Relaxed structures from a DFT study of Zr on Rh's site at the 1/2⟨110⟩ 60° dislocation in Rh (Fm-3m)

They can include metastable forms and reference structures, such as a clean host or a free molecule. Learned potentials proposed many of the starting structures, and made any amorphous part.

The defect in the dipole's cell (Rh629Zr), relaxed in PBEsol with the first 426 atoms held:
630
Lattice="40.6923 0 -0.6684 1.2043 26.2167 0.6924 0 0 8.0214" pbc="T T T"
Rh 39.639 9.877 -0.299
Rh 22.783 5.244 -0.15
Rh 38.204 7.618 -0.202
Rh 35.098 9.699 -0.171
Rh 36.579 11.949 -0.233
Rh 33.828 0.95 -0.06
Rh 30.61 3.037 -0.112
Rh 35.337 3.162 -0.056
Rh 27.461 5.187 -0.125
Rh 32.133 5.243 -0.098
Rh 36.815 5.379 -0.078
Rh 24.398 7.395 -0.107
Rh 29.011 7.377 -0.102
Rh 19.806 7.525 -0.113
Rh 33.62 7.463 -0.122
Rh 25.966 9.565 -0.075
Rh 30.534 9.587 -0.102
Rh 21.406 9.667 -0.066
Rh 32.038 11.811 -0.119
Rh 38.6 1.124 0.007
Rh 40.088 3.338 0.003
Rh 2.021 7.829 0.24
Rh 0.868 5.543 0.703
Rh 36.815 22.917 0.705
Rh 38.303 25.131 0.701
Rh 2.701 1.299 0.774
Rh 40.088 20.876 0.786
Rh 41.566 23.092 0.764
Rh 7.524 1.367 0.937
Rh 4.237 3.482 0.891
Rh 40.325 14.306 0.942
Rh 38.699 18.637 0.91
Rh 12.33 1.321 1.006
Rh 9.119 3.534 1.036
Rh 40.47 7.722 1.049
Rh 38.845 12.043 1.031
Rh 37.264 16.377 1.008
Rh 13.991 3.427 1.091
Rh 5.761 5.64 1.101
Rh 37.373 9.78 1.11
Rh 35.793 14.118 1.095
Rh 25.124 5.201 1.198
Rh 29.797 5.202 1.227
Rh 20.435 5.313 1.179
Rh 34.471 5.305 1.249
Rh 15.682 5.508 1.171
Rh 10.679 5.668 1.161
Rh 22.096 7.448 1.227
Rh 26.704 7.371 1.234
Rh 31.317 7.41 1.23
Rh 35.918 7.533 1.186
Rh 17.535 7.624 1.223
Rh 13.092 7.872 1.235
Rh 32.817 9.634 1.207
Rh 34.31 11.87 1.167
Rh 36.211 1.033 1.312
Rh 32.972 3.09 1.255
Rh 37.709 3.246 1.306
Rh 39.172 5.462 1.281
Rh 8.712 7.89 1.279
Rh 23.683 9.601 1.267
Rh 28.251 9.561 1.252
Rh 19.139 9.757 1.275
Rh 14.644 9.988 1.295
Rh 10.167 10.113 1.344
Rh 16.198 12.118 1.341
Rh 4.257 7.856 1.431
Rh 5.706 10.07 1.444
Rh 7.198 12.293 1.428
Rh 11.697 12.292 1.371
Rh 13.247 14.443 1.402
Rh 8.709 14.504 1.432
Rh 14.805 16.59 1.442
Rh 2.382 25.305 1.436
Rh 2.685 12.212 1.54
Rh 4.172 14.444 1.496
Rh 1.112 16.556 1.548
Rh 5.676 16.668 1.478
Rh 10.244 16.691 1.451
Rh 2.59 18.792 1.498
Rh 7.199 18.879 1.478
Rh 11.812 18.861 1.483
Rh 4.077 21.012 1.474
Rh 13.427 21.012 1.526
Rh 8.749 21.069 1.501
Rh 5.6 23.218 1.488
Rh 7.151 25.407 1.544
Rh 1.209 9.975 1.613
Rh 15.054 23.141 1.586
Rh 10.326 23.24 1.551
Rh 11.919 25.398 1.622
Rh 35.906 25.035 1.999
Rh 0.304 1.219 2.051
Rh 1.797 3.434 2.077
Rh 37.731 20.793 2.1
Rh 39.194 23.009 2.075
Rh 40.692 25.222 2.07
Rh 5.11 1.342 2.204
Rh 40.986 18.722 2.196
Rh 9.931 1.367 2.315
Rh 6.673 3.512 2.323
Rh 3.327 5.594 2.303
Rh 41.111 12.137 2.288
Rh 39.531 16.474 2.272
Rh 36.434 18.532 2.334
Rh 14.732 1.227 2.363
Rh 16.392 3.313 2.441
Rh 11.568 3.517 2.406
Rh 39.639 9.877 2.374
Rh 36.579 11.949 2.441
Rh 38.059 14.212 2.351
Rh 22.783 5.244 2.524
Rh 27.461 5.187 2.549
Rh 18.073 5.403 2.511
Rh 13.223 5.612 2.504
Rh 8.193 5.663 2.482
Rh 38.204 7.618 2.472
Rh 35.098 9.699 2.502
Rh 33.828 0.95 2.613
Rh 30.61 3.037 2.562
Rh 35.337 3.162 2.617
Rh 32.133 5.243 2.576
Rh 36.815 5.379 2.596
Rh 24.398 7.395 2.567
Rh 29.011 7.377 2.572
Rh 19.806 7.525 2.561
Rh 33.62 7.463 2.552
Rh 15.296 7.746 2.563
Rh 10.905 7.923 2.589
Rh 25.966 9.565 2.599
Rh 30.534 9.587 2.572
Rh 21.406 9.667 2.608
Rh 16.886 9.868 2.619
Rh 32.038 11.811 2.554
Rh 38.6 1.124 2.681
Rh 40.088 3.338 2.677
Rh 6.492 7.859 2.666
Rh 7.936 10.096 2.723
Rh 12.404 10.082 2.652
Rh 18.446 12.002 2.666
Rh 13.949 12.223 2.691
Rh 9.446 12.31 2.731
Rh 15.511 14.36 2.73
Rh 4.946 12.263 2.812
Rh 6.442 14.485 2.795
Rh 10.978 14.492 2.751
Rh 3.393 16.621 2.843
Rh 7.96 16.694 2.798
Rh 12.528 16.655 2.783
Rh 4.893 18.845 2.82
Rh 14.114 18.809 2.823
Rh 9.506 18.885 2.816
Rh 1.739 20.95 2.801
Rh 6.413 21.054 2.822
Rh 3.238 23.165 2.794
Rh 4.764 25.371 2.82
Rh 2.021 7.829 2.913
Rh 3.464 10.04 2.855
Rh 1.901 14.385 2.884
Rh 11.086 21.055 2.852
Rh 7.963 23.243 2.859
Rh 12.687 23.206 2.908
Rh 9.538 25.418 2.928
Rh 14.3 25.339 2.979
Rh 2.701 1.299 3.447
Rh 0.868 5.543 3.376
Rh 36.815 22.917 3.379
Rh 41.566 23.092 3.438
Rh 38.303 25.131 3.375
Rh 40.088 20.876 3.459
Rh 7.524 1.367 3.611
Rh 4.237 3.482 3.565
Rh 40.325 14.306 3.616
Rh 38.699 18.637 3.584
Rh 12.33 1.321 3.679
Rh 9.119 3.534 3.71
Rh 40.47 7.722 3.722
Rh 38.845 12.043 3.705
Rh 37.264 16.377 3.682
Rh 13.991 3.427 3.765
Rh 15.682 5.508 3.845
Rh 5.761 5.64 3.775
Rh 10.679 5.668 3.835
Rh 37.373 9.78 3.784
Rh 34.31 11.87 3.84
Rh 35.793 14.118 3.769
Rh 32.972 3.09 3.929
Rh 25.124 5.201 3.871
Rh 29.797 5.202 3.901
Rh 20.435 5.313 3.852
Rh 34.471 5.305 3.923
Rh 22.096 7.448 3.901
Rh 26.704 7.371 3.908
Rh 31.317 7.41 3.904
Rh 35.918 7.533 3.86
Rh 17.535 7.624 3.897
Rh 13.092 7.872 3.909
Rh 23.683 9.601 3.941
Rh 28.251 9.561 3.926
Rh 32.817 9.634 3.881
Rh 19.139 9.757 3.949
Rh 36.211 1.033 3.985
Rh 37.709 3.246 3.98
Rh 39.172 5.462 3.955
Rh 8.712 7.89 3.953
Rh 14.644 9.988 3.969
Rh 10.167 10.113 4.018
Rh 16.198 12.118 4.015
Rh 11.697 12.292 4.044
Rh 4.257 7.856 4.105
Rh 5.706 10.07 4.117
Rh 7.198 12.293 4.102
Rh 13.247 14.443 4.076
Rh 8.709 14.504 4.106
Rh 14.805 16.59 4.116
Rh 10.244 16.691 4.125
Rh 4.077 21.012 4.148
Rh 2.382 25.305 4.11
Rh 2.685 12.212 4.213
Rh 4.172 14.444 4.17
Rh 1.112 16.556 4.222
Rh 5.676 16.668 4.152
Rh 2.59 18.792 4.172
Rh 7.199 18.879 4.152
Rh 11.812 18.861 4.156
Rh 13.427 21.012 4.2
Rh 8.749 21.069 4.175
Rh 5.6 23.218 4.161
Rh 10.326 23.24 4.225
Rh 7.151 25.407 4.217
Rh 1.209 9.975 4.286
Rh 15.054 23.141 4.26
Rh 11.919 25.398 4.295
Rh 0.304 1.219 4.725
Rh 39.194 23.009 4.749
Rh 35.906 25.035 4.672
Rh 40.692 25.222 4.744
Rh 1.797 3.434 4.751
Rh 37.731 20.793 4.774
Rh 5.11 1.342 4.877
Rh 39.531 16.474 4.946
Rh 40.986 18.722 4.87
Rh 14.732 1.227 5.036
Rh 9.931 1.367 4.989
Rh 6.672 3.512 4.996
Rh 3.327 5.594 4.977
Rh 39.639 9.877 5.048
Rh 41.111 12.137 4.962
Rh 38.059 14.212 5.025
Rh 36.434 18.532 5.008
Rh 16.392 3.313 5.115
Rh 11.568 3.517 5.079
Rh 38.204 7.618 5.146
Rh 36.579 11.949 5.114
Rh 30.61 3.037 5.236
Rh 22.783 5.244 5.198
Rh 27.461 5.187 5.223
Rh 32.133 5.243 5.25
Rh 18.073 5.403 5.184
Rh 13.223 5.612 5.177
Rh 8.193 5.663 5.156
Rh 24.398 7.395 5.241
Rh 29.011 7.377 5.246
Rh 19.806 7.525 5.234
Rh 33.62 7.463 5.226
Rh 15.296 7.746 5.237
Rh 30.534 9.587 5.246
Rh 35.098 9.699 5.176
Rh 32.038 11.811 5.228
Rh 33.828 0.95 5.287
Rh 35.337 3.162 5.291
Rh 40.088 3.338 5.35
Rh 36.815 5.379 5.27
Rh 6.492 7.859 5.34
Rh 10.905 7.923 5.263
Rh 25.966 9.565 5.272
Rh 21.406 9.667 5.282
Rh 16.886 9.868 5.293
Rh 12.404 10.082 5.325
Rh 18.446 12.002 5.34
Rh 38.6 1.124 5.354
Rh 7.936 10.096 5.397
Rh 13.949 12.223 5.365
Rh 9.446 12.31 5.404
Rh 15.511 14.36 5.403
Rh 10.978 14.492 5.425
Rh 3.464 10.04 5.529
Rh 4.946 12.263 5.486
Rh 6.442 14.485 5.469
Rh 3.393 16.621 5.517
Rh 7.96 16.694 5.472
Rh 12.528 16.655 5.456
Rh 4.893 18.845 5.494
Rh 14.114 18.809 5.497
Rh 9.506 18.885 5.49
Rh 1.739 20.95 5.475
Rh 6.413 21.054 5.496
Rh 11.086 21.055 5.526
Rh 3.238 23.165 5.468
Rh 7.963 23.243 5.533
Rh 4.764 25.371 5.494
Rh 2.021 7.829 5.587
Rh 1.901 14.385 5.557
Rh 12.687 23.206 5.582
Rh 9.538 25.418 5.602
Rh 14.3 25.339 5.653
Rh 0.868 5.543 6.05
Rh 38.303 25.131 6.049
Rh 2.701 1.299 6.121
Rh 40.088 20.876 6.133
Rh 36.815 22.917 6.052
Rh 41.566 23.092 6.112
Rh 4.237 3.482 6.239
Rh 7.524 1.367 6.284
Rh 40.325 14.306 6.29
Rh 38.699 18.637 6.258
Rh 12.33 1.321 6.353
Rh 13.991 3.427 6.438
Rh 9.119 3.534 6.383
Rh 5.761 5.64 6.449
Rh 40.47 7.722 6.396
Rh 38.845 12.043 6.378
Rh 35.793 14.118 6.442
Rh 37.264 16.377 6.356
Rh 25.124 5.201 6.545
Rh 20.435 5.313 6.526
Rh 15.682 5.508 6.518
Rh 10.679 5.668 6.509
Rh 35.918 7.533 6.533
Rh 37.373 9.78 6.457
Rh 34.31 11.87 6.514
Rh 32.972 3.09 6.603
Rh 29.797 5.202 6.575
Rh 34.471 5.305 6.596
Rh 39.172 5.462 6.629
Rh 22.096 7.448 6.574
Rh 26.704 7.371 6.581
Rh 31.317 7.41 6.577
Rh 17.535 7.624 6.571
Rh 8.712 7.89 6.627
Rh 13.092 7.872 6.583
Rh 23.683 9.601 6.614
Rh 28.251 9.561 6.599
Rh 32.817 9.634 6.554
Rh 19.139 9.757 6.622
Rh 14.644 9.988 6.643
Rh 36.211 1.033 6.659
Rh 37.709 3.246 6.654
Rh 10.167 10.113 6.691
Rh 16.198 12.118 6.689
Rh 11.697 12.292 6.718
Rh 4.257 7.856 6.778
Rh 5.706 10.071 6.791
Rh 7.198 12.293 6.775
Rh 4.172 14.444 6.843
Rh 13.247 14.443 6.75
Rh 8.709 14.504 6.78
Rh 14.805 16.59 6.79
Rh 5.676 16.668 6.826
Rh 10.244 16.691 6.799
Rh 2.59 18.792 6.846
Rh 7.199 18.879 6.826
Rh 11.812 18.861 6.83
Rh 4.077 21.012 6.821
Rh 8.749 21.069 6.848
Rh 5.6 23.218 6.835
Rh 2.382 25.305 6.784
Rh 2.685 12.212 6.887
Rh 1.112 16.556 6.895
Rh 13.427 21.012 6.874
Rh 15.054 23.141 6.934
Rh 10.326 23.24 6.898
Rh 7.151 25.407 6.891
Rh 1.209 9.975 6.96
Rh 11.919 25.398 6.969
Rh 35.906 25.035 7.346
Rh 0.304 1.219 7.398
Rh 1.797 3.434 7.424
Rh 37.731 20.793 7.447
Rh 39.194 23.009 7.422
Rh 40.692 25.222 7.417
Rh 40.986 18.722 7.544
Rh 5.11 1.342 7.551
Rh 41.111 12.137 7.635
Rh 39.531 16.474 7.62
Rh 14.732 1.227 7.71
Rh 9.931 1.367 7.662
Rh 6.672 3.512 7.67
Rh 3.327 5.594 7.651
Rh 38.059 14.212 7.698
Rh 36.434 18.532 7.681
Rh 16.392 3.313 7.788
Rh 11.568 3.517 7.753
Rh 8.193 5.663 7.829
Rh 18.073 5.403 7.858
Rh 13.223 5.612 7.851
Rh 15.296 7.746 7.911
Rh 10.905 7.924 7.936
Rh 6.492 7.859 8.014
Rh 16.886 9.868 7.967
Rh 12.404 10.082 7.999
Rh 18.446 12.002 8.014
Rh 13.949 12.223 8.038
Rh 7.936 10.096 8.07
Rh 9.446 12.31 8.078
Rh 15.511 14.36 8.078
Rh 6.442 14.485 8.143
Rh 10.978 14.492 8.1
Rh 7.96 16.694 8.146
Rh 12.528 16.655 8.131
Rh 1.739 20.95 8.149
Rh 3.238 23.165 8.142
Rh 3.464 10.04 8.202
Rh 4.946 12.263 8.16
Rh 1.901 14.385 8.232
Rh 3.393 16.621 8.191
Rh 4.893 18.845 8.168
Rh 14.114 18.809 8.171
Rh 9.506 18.885 8.164
Rh 6.413 21.054 8.171
Rh 11.086 21.055 8.2
Rh 7.963 23.243 8.207
Rh 4.764 25.371 8.168
Rh 12.687 23.206 8.256
Rh 14.3 25.339 8.327
Rh 9.538 25.418 8.276
Rh 19.52 1.014 -0.282
Rh 24.289 0.857 -0.244
Rh 29.061 0.85 -0.166
Rh 25.885 3.016 -0.174
Rh 21.156 3.118 -0.21
Rh 33.528 14.041 -0.164
Rh 27.504 11.744 -0.057
Rh 29.017 13.959 -0.053
Rh 22.962 11.811 -0.027
Rh 24.514 13.955 0.005
Rh 26.052 16.122 0.031
Rh 23.151 18.4 0.141
Rh 27.507 18.385 0.096
Zr 25.486 20.546 0.207
Rh 30.456 20.614 0.281
Rh 27.113 22.731 0.345
Rh 22.222 22.836 0.283
Rh 23.877 24.941 0.373
Rh 28.723 24.914 0.449
Rh 31.975 22.773 0.493
Rh 33.511 24.957 0.604
Rh 35.346 20.712 0.673
Rh 17.127 1.12 1.041
Rh 26.67 0.838 1.126
Rh 21.906 0.924 1.069
Rh 23.524 3.052 1.142
Rh 18.78 3.209 1.115
Rh 34.192 18.426 1.134
Rh 31.449 0.887 1.231
Rh 28.248 3.013 1.192
Rh 31.267 13.991 1.237
Rh 32.749 16.213 1.192
Rh 25.233 11.757 1.297
Rh 29.77 11.769 1.254
Rh 20.699 11.894 1.32
Rh 26.77 13.927 1.314
Rh 28.275 16.157 1.328
Rh 22.259 14.028 1.358
Rh 17.765 14.256 1.384
Rh 23.804 16.152 1.395
Rh 19.329 16.393 1.43
Rh 29.723 18.393 1.384
Rh 25.314 18.25 1.489
Rh 20.93 18.523 1.486
Rh 16.407 18.731 1.489
Rh 18.121 20.856 1.538
Rh 28.055 20.593 1.583
Rh 22.901 20.65 1.558
Rh 19.811 22.95 1.607
Rh 29.542 22.744 1.737
Rh 24.616 22.75 1.658
Rh 26.277 24.887 1.737
Rh 21.474 25.036 1.688
Rh 16.683 25.25 1.659
Rh 32.897 20.662 1.757
Rh 31.106 24.915 1.854
Rh 34.417 22.824 1.974
Rh 24.291 0.861 2.429
Rh 19.517 1.016 2.39
Rh 35.004 16.279 2.436
Rh 29.057 0.847 2.51
Rh 25.886 3.016 2.5
Rh 21.157 3.116 2.466
Rh 33.528 14.041 2.509
Rh 27.504 11.743 2.618
Rh 22.961 11.809 2.647
Rh 29.017 13.958 2.621
Rh 30.509 16.182 2.604
Rh 31.96 18.393 2.612
Rh 24.512 13.948 2.678
Rh 20.013 14.141 2.709
Rh 26.059 16.084 2.712
Rh 21.571 16.273 2.754
Rh 17.073 16.499 2.775
Rh 23.134 18.39 2.812
Rh 27.501 18.366 2.766
Rh 18.679 18.634 2.825
Rh 25.519 20.557 2.874
Rh 20.472 20.755 2.892
Rh 15.768 20.943 2.872
Rh 17.423 23.055 2.935
Rh 30.49 20.617 2.965
Rh 27.072 22.704 3.007
Rh 22.207 22.836 2.962
Rh 19.074 25.146 3.008
Rh 28.683 24.883 3.118
Rh 23.862 24.96 3.061
Rh 31.985 22.779 3.167
Rh 35.344 20.712 3.347
Rh 33.512 24.959 3.278
Rh 21.907 0.922 3.745
Rh 17.127 1.12 3.715
Rh 26.671 0.835 3.798
Rh 23.523 3.053 3.816
Rh 18.778 3.208 3.789
Rh 34.193 18.425 3.807
Rh 31.446 0.886 3.904
Rh 28.247 3.013 3.865
Rh 29.771 11.77 3.928
Rh 31.268 13.99 3.91
Rh 32.75 16.212 3.866
Rh 25.233 11.756 3.972
Rh 20.699 11.896 3.994
Rh 26.771 13.927 3.993
Rh 22.26 14.032 4.032
Rh 28.284 16.159 4
Rh 17.765 14.256 4.057
Rh 23.81 16.163 4.07
Rh 19.329 16.392 4.104
Rh 25.319 18.296 4.133
Rh 29.726 18.395 4.054
Rh 20.925 18.519 4.16
Rh 16.406 18.73 4.163
Rh 22.952 20.647 4.221
Rh 28.034 20.59 4.24
Rh 18.119 20.856 4.214
Rh 24.63 22.73 4.317
Rh 19.806 22.954 4.282
Rh 16.684 25.25 4.332
Rh 32.898 20.663 4.432
Rh 29.541 22.739 4.41
Rh 26.272 24.883 4.411
Rh 21.463 25.04 4.361
Rh 31.101 24.913 4.525
Rh 34.42 22.825 4.647
Rh 24.292 0.861 5.105
Rh 19.517 1.016 5.068
Rh 21.156 3.118 5.136
Rh 35.004 16.279 5.11
Rh 29.057 0.848 5.181
Rh 25.886 3.017 5.174
Rh 33.527 14.041 5.184
Rh 27.504 11.744 5.29
Rh 22.962 11.81 5.32
Rh 29.018 13.959 5.295
Rh 30.509 16.182 5.279
Rh 31.962 18.391 5.286
Rh 24.512 13.951 5.353
Rh 20.013 14.141 5.383
Rh 26.059 16.096 5.365
Rh 21.57 16.273 5.428
Rh 17.074 16.5 5.449
Rh 27.501 18.371 5.448
Rh 23.131 18.391 5.491
Rh 18.679 18.634 5.501
Rh 20.473 20.753 5.542
Rh 15.769 20.942 5.544
Rh 25.523 20.558 5.567
Rh 30.494 20.614 5.623
Rh 22.207 22.837 5.626
Rh 17.422 23.054 5.61
Rh 27.072 22.708 5.695
Rh 23.857 24.965 5.707
Rh 19.074 25.145 5.684
Rh 31.986 22.78 5.842
Rh 28.681 24.884 5.793
Rh 35.345 20.712 6.02
Rh 33.514 24.96 5.951
Rh 21.906 0.925 6.422
Rh 17.127 1.12 6.389
Rh 26.669 0.837 6.471
Rh 28.247 3.013 6.539
Rh 23.524 3.051 6.49
Rh 18.78 3.208 6.463
Rh 32.749 16.213 6.542
Rh 34.191 18.426 6.482
Rh 31.45 0.888 6.578
Rh 25.233 11.758 6.646
Rh 29.77 11.769 6.602
Rh 31.267 13.991 6.585
Rh 20.698 11.894 6.667
Rh 26.769 13.928 6.667
Rh 22.258 14.029 6.706
Rh 17.765 14.256 6.731
Rh 23.805 16.155 6.745
Rh 28.276 16.159 6.673
Rh 29.725 18.397 6.726
Rh 19.328 16.394 6.778
Rh 25.315 18.25 6.766
Rh 20.93 18.525 6.836
Rh 16.407 18.731 6.837
Rh 28.059 20.596 6.901
Rh 22.894 20.65 6.884
Rh 18.121 20.856 6.889
Rh 24.615 22.759 6.985
Rh 19.809 22.95 6.956
Rh 21.472 25.036 7.035
Rh 16.683 25.25 7.006
Rh 32.894 20.662 7.105
Rh 29.55 22.747 7.082
Rh 26.276 24.887 7.086
Rh 31.111 24.917 7.197
Rh 34.415 22.823 7.322
Rh 35.004 16.279 7.784
Rh 30.506 16.182 7.953
Rh 31.957 18.397 7.962
Rh 20.013 14.141 8.056
Rh 21.567 16.269 8.101
Rh 17.075 16.5 8.123
Rh 18.683 18.636 8.174
Rh 20.506 20.758 8.228
Rh 15.77 20.943 8.219
Rh 17.425 23.054 8.283
Rh 19.075 25.145 8.357
